Relaxed structures: In0.8125Ga0.1875As/In0.5625Al0.4375As on In0.5625Al0.4375As(001)

Each layer is strained to the substrate's lattice, and an alloy is one quasirandom cell.

Bulk In0.8125Ga0.1875As, strained in its (001) plane (In0.8125Ga0.1875As), relaxed in r2SCAN+rVV10:
{"group": "C2", "cell": {"a": 11.804, "b": 11.804, "c": 12.222, "beta": 90.0}, "sites": [["As", "4c", 0.1138, 0.6247, 0.8751], ["As", "4c", 0.1191, 0.6193, 0.3674], ["As", "4c", 0.1194, 0.381, 0.1323], ["As", "4c", 0.1197, 0.3821, 0.6348], ["As", "4c", 0.1199, 0.8678, 0.1152], ["As", "4c", 0.1251, 0.1255, 0.8773], ["As", "4c", 0.1256, 0.8745, 0.6227], ["As", "4c", 0.1259, 0.1252, 0.375], ["Ga", "2a", 0, 0.7447, 0], ["Ga", "4c", 0.0002, 0.5024, 0.2474], ["In", "2a", 0, 0.2551, 0], ["In", "2b", 0, 0.2553, 0.5], ["In", "2b", 0, 0.7453, 0.5], ["In", "4c", 0.0006, 0.9973, 0.2475], ["In", "4c", 0.2453, 0.5003, 0.5004], ["In", "4c", 0.2459, 0.4997, 0.9999], ["In", "4c", 0.2477, 0.7497, 0.7521], ["In", "4c", 0.2481, 0.7503, 0.2474]]}

A superlattice of the two layers (11 Al, 48 As, 5 Ga and 32 In atoms), relaxed in r2SCAN:
96
Lattice="8.3467 0 0 0 8.3467 0 0 0 35.9963" pbc="T T T"
Ga 4.213 4.218 0.764
In 8.314 4.215 0.76
In 4.207 8.311 0.769
In 8.301 8.301 0.763
As 2.188 4.181 2.158
As 2.089 0 2.274
As 6.167 4.285 2.286
As 6.242 8.226 2.404
In 2.129 2.128 3.783
In 6.225 2.117 3.792
In 2.119 6.225 3.793
Ga 6.217 6.217 3.827
As 8.254 6.241 5.221
As 0.007 2.091 5.297
As 4.256 6.164 5.34
As 4.175 2.182 5.414
Ga 4.192 4.188 6.836
In 8.337 4.187 6.835
In 4.187 8.329 6.845
In 8.332 8.322 6.836
As 2.189 4.186 8.283
As 6.165 4.173 8.305
As 6.252 0.001 8.427
As 2.094 8.341 8.403
In 2.129 2.13 9.934
In 6.225 2.128 9.939
In 2.127 6.223 9.93
In 6.222 6.22 9.935
As 0.001 6.247 11.444
As 8.342 2.096 11.466
As 4.187 2.189 11.583
As 4.174 6.162 11.561
Ga 4.188 4.19 13.033
In 8.329 4.186 13.031
In 4.187 8.336 13.028
In 8.322 8.331 13.029
As 2.186 4.172 14.459
As 6.161 4.254 14.533
As 2.092 0.007 14.564
As 6.241 8.254 14.64
Ga 6.215 6.222 16.039
In 2.132 2.122 16.086
In 6.219 2.112 16.077
In 2.123 6.23 16.073
As 8.228 6.245 17.453
As -0.001 2.085 17.585
As 4.287 6.167 17.587
As 4.179 2.176 17.72
Al 4.213 4.208 19.095
In 8.305 4.207 19.083
In 4.213 8.307 19.132
In 8.3 8.299 19.096
As 2.18 4.293 20.488
As 6.164 4.176 20.612
As 2.073 8.238 20.643
As 6.267 0 20.767
In 2.097 2.141 22.02
Al 6.247 2.138 22.035
Al 2.098 6.21 22.016
Al 6.247 6.212 22.029
As 0 6.143 23.364
As 4.172 6.157 23.384
As 4.281 2.185 23.496
As 8.238 2.194 23.475
Al 4.203 4.207 24.894
Al 8.315 4.205 24.891
In 4.206 8.31 24.896
In 8.307 8.309 24.895
As 2.086 4.179 26.194
As 6.259 4.29 26.307
As 2.093 0.005 26.403
As 6.247 8.244 26.517
In 2.107 2.155 27.876
In 6.243 2.15 27.876
In 2.106 6.202 27.877
Al 6.246 6.207 27.875
As 8.239 6.241 29.298
As 0.002 2.095 29.415
As 4.287 6.135 29.373
As 4.176 2.204 29.489
Al 4.208 4.206 30.912
In 8.311 4.205 30.93
In 4.208 8.31 30.875
In 8.306 8.305 30.921
As 2.19 4.286 32.328
As 6.154 4.176 32.442
As 2.107 8.241 32.429
As 6.23 0.003 32.542
In 2.125 2.122 33.839
Al 6.223 2.12 33.842
Al 2.124 6.229 33.827
Al 6.226 6.232 33.834
As 0.001 6.249 35.11
As 8.235 2.092 35.234
As 4.177 6.171 35.232
As 4.288 2.184 35.354
